Relaxed structures from a DFT study of the gas-phase reaction WCl5 + Si(NH2)4 → W(NH2)Cl4 + SiCl(NH2)3; second reactant: a molecular model of an amino group, surface modeled: silicon nitride

They can include metastable forms and fragments. Learned potentials proposed many of the starting structures.

The products' complex (5 Cl, 8 H, 4 N, 1 Si and 1 W atoms, doublet), relaxed in ωB97X-D3(BJ):
19
pbc="F F F"
W 0.472 0.603 -2.016
Cl 0.786 1.713 -3.95
Cl 0.074 -1.396 -3.246
Cl -1.815 1.034 -1.768
Cl 2.667 0.067 -1.546
Cl 1.729 0.207 1.915
N -1.449 0.453 1.467
H -1.803 0.979 0.683
H -1.867 0.693 2.351
Si -0.097 -0.539 1.362
N 0.694 1.994 -0.706
H -0.063 2.561 -0.346
H 1.559 2.149 -0.202
N 0.065 -0.918 -0.377
H -0.78 -1.381 -0.709
H 0.817 -1.591 -0.521
N -0.292 -1.9 2.346
H 0.474 -2.35 2.818
H -1.172 -2.38 2.444
